Relaxed structures from a DFT study of In on Sc's site in ScAl7N8 (Cm)

They can include metastable forms and reference structures, such as a clean host or a free molecule. Learned potentials proposed many of the starting structures, and made any amorphous part.

A periodic cell (Al28InN32Sc3, charge -2), relaxed in DD-RSH-CAM:
64
Lattice="-5.0116 6.3218 5.4805 5.0116 6.3218 -5.4805 -5.0257 6.3218 -5.484" pbc="T T T"
Al -0.006 11.051 -8.233
N -0.638 9.471 -7.401
Al -2.518 9.473 -7.311
Al -2.445 12.643 -7.274
N -0.532 12.643 -7.273
N 1.842 6.322 -5.454
Sc 0.003 9.519 -5.474
N 2.044 9.494 -5.488
Sc -5.03 12.644 -5.458
N -2.962 12.644 -5.451
N -3.026 15.813 -5.451
Al -0.205 6.333 -5.443
Al -5.011 9.419 -5.437
N -3.034 9.472 -5.447
Al -5.009 15.875 -5.428
Al -2.39 7.885 -4.535
Al 2.463 7.888 -4.531
N -5.73 8.017 -4.454
N -5.601 10.949 -4.528
Al -2.46 11.074 -4.516
N -0.582 11.167 -4.47
Al -2.462 14.216 -4.516
N -5.606 14.334 -4.527
N -0.484 7.938 -4.397
N -5.789 17.223 -4.416
Al -5.009 7.907 -2.759
Al -4.975 11.019 -2.775
Al -4.979 14.267 -2.773
N -3.084 4.733 -2.723
Al 0.028 4.742 -2.675
N 1.914 4.76 -2.654
N -3.079 7.912 -2.729
Al 0.045 7.911 -2.666
N 1.935 7.884 -2.664
N -3.083 11.018 -2.727
Al 0.011 11.117 -2.682
N -3.087 14.271 -2.728
N -5.447 12.641 -1.999
N -0.748 12.651 -1.958
N -0.635 6.327 -1.9
N -5.648 9.486 -1.94
Al -7.369 12.648 -1.86
N -0.532 3.141 -1.79
Al -2.441 3.168 -1.821
Al -2.52 6.323 -1.842
Al -7.527 9.495 -1.833
Al -2.445 9.478 -1.814
N -0.533 9.506 -1.782
Al -2.6 12.645 -1.806
N -7.144 12.679 -0.051
N -3.027 6.322 0.025
Sc -5.043 9.46 0.003
N -3 9.465 -0.013
In -9.898 12.595 0.036
Al -4.981 6.324 0.054
Al -2.455 4.712 0.944
Al -2.462 7.938 0.943
Al -7.452 11.128 0.923
N -5.596 7.802 1.006
Al -2.584 11.065 0.958
N -5.523 11.054 1.073
N -3.071 4.76 2.749
Al -5.006 7.855 2.789
N -3.077 7.887 2.751

A periodic cell (Al28InN32Sc3, charge +1, net moment 1 μB), relaxed in DD-RSH-CAM:
64
Lattice="-5.0116 6.3218 5.4805 5.0116 6.3218 -5.4805 -5.0257 6.3218 -5.484" pbc="T T T"
Al 0.02 11.046 -8.2
N -0.639 9.486 -7.419
Al -2.522 9.485 -7.331
Al -2.451 12.646 -7.312
N -0.534 12.646 -7.314
Al -2.522 15.807 -7.331
N -2.824 6.325 -5.48
Al 0.04 6.325 -5.457
N 1.988 6.324 -5.47
Al -4.991 9.504 -5.467
N -3.042 9.493 -5.469
Sc -0.012 9.485 -5.494
N 2.056 9.48 -5.483
N -2.966 12.646 -5.491
Al -4.991 15.788 -5.467
N -3.042 15.799 -5.469
N -0.598 7.808 -4.505
Al 2.531 7.927 -4.533
N -5.598 8.028 -4.484
Al -2.464 7.963 -4.498
N -5.609 10.977 -4.502
Al -2.47 11.094 -4.544
N -0.588 11.15 -4.506
Al -2.469 14.199 -4.544
N -5.609 14.315 -4.502
N -5.597 17.264 -4.483
Al 0.028 11.07 -2.755
N -3.086 4.727 -2.721
Al 0.021 4.771 -2.733
N 1.933 4.755 -2.73
Al -4.992 7.925 -2.72
N -3.087 7.922 -2.721
Al 0.021 7.879 -2.733
N 1.933 7.894 -2.729
Al -4.993 11.034 -2.746
N -3.083 11.051 -2.73
N -3.083 14.242 -2.73
Al -4.992 14.258 -2.746
N -0.627 12.646 -1.984
N -0.631 6.325 -1.934
N -5.651 9.484 -1.939
Al -7.438 12.646 -1.915
Al -2.536 12.646 -1.86
Al -2.439 3.158 -1.822
N -0.524 3.163 -1.83
Al -2.513 6.325 -1.841
Al -2.439 9.491 -1.821
N -0.525 9.486 -1.83
N -5.541 12.646 -1.823
Al -4.992 6.325 0.023
N -3.037 6.324 0.011
Sc -0.008 6.324 -0.001
Sc -5.024 9.486 -0.014
N -2.957 9.491 -0.003
In -0.077 12.646 -0.014
Al -2.464 4.728 0.929
Al -2.464 7.921 0.929
Al -2.481 11.044 0.947
N -5.599 7.822 0.975
Al -7.476 11.008 0.982
N -5.609 11.164 0.976
N -3.077 4.757 2.747
Al -4.983 7.9 2.726
N -3.077 7.891 2.747

A periodic cell (Al28InN32Sc3, charge +2), relaxed in DD-RSH-CAM:
64
Lattice="-5.0116 6.3218 5.4805 5.0116 6.3218 -5.4805 -5.0257 6.3218 -5.484" pbc="T T T"
N -0.831 11.818 -9.655
N -0.835 13.462 -9.651
Al 0.023 11.175 -8.097
N -0.622 9.536 -7.477
Al -2.496 9.497 -7.372
Al -2.452 12.646 -7.25
N -0.529 12.644 -7.091
Al -4.866 9.674 -5.649
Al -4.869 15.626 -5.645
N 2.119 9.406 -5.454
N -3.031 9.463 -5.487
Sc 0.027 9.477 -5.522
N -3.031 15.83 -5.487
N -3.012 12.646 -5.44
N -0.575 7.833 -4.514
Al 2.423 7.778 -4.511
Al -2.435 7.901 -4.519
N -5.587 10.892 -4.531
Al -2.451 11.09 -4.531
N -0.572 11.116 -4.51
Al -2.451 14.203 -4.531
N -5.588 14.403 -4.53
Al 0.014 4.79 -2.756
Al 0.014 7.859 -2.755
Al -4.961 11.001 -2.773
Al 0.033 11.062 -2.782
Al -4.961 14.29 -2.772
N -3.091 4.741 -2.722
N 1.892 4.773 -2.683
N -3.092 7.906 -2.723
N 1.892 7.875 -2.682
N -3.076 11.033 -2.744
N -3.076 14.258 -2.743
Al -4.989 7.791 -2.616
N -0.685 12.646 -2.068
N -5.634 9.432 -2
N -0.531 3.158 -1.856
N -0.631 6.324 -1.913
Al -7.509 9.473 -1.891
N -0.532 9.491 -1.854
Al -7.385 12.646 -1.913
N -5.518 12.645 -1.929
Al -2.577 12.646 -1.858
Al -2.445 3.146 -1.825
Al -2.503 6.324 -1.825
Al -2.445 9.501 -1.825
N -3.189 12.645 -0.053
Sc -0.05 6.327 0.03
Sc -4.987 9.493 -0.044
N -2.896 9.562 0.026
N -7.781 12.646 -0.035
Al -5.073 12.646 -0.033
Al -4.943 6.324 0.124
N -2.973 6.324 0.052
Al -2.449 4.681 0.941
Al -2.451 7.967 0.941
N -5.584 7.854 0.969
Al -7.447 11.069 0.961
N -5.588 11.137 0.966
Al -2.588 11.189 0.969
N -3.068 4.751 2.745
Al -4.979 7.908 2.697
N -3.068 7.897 2.745
In -4.776 6.33 5.2
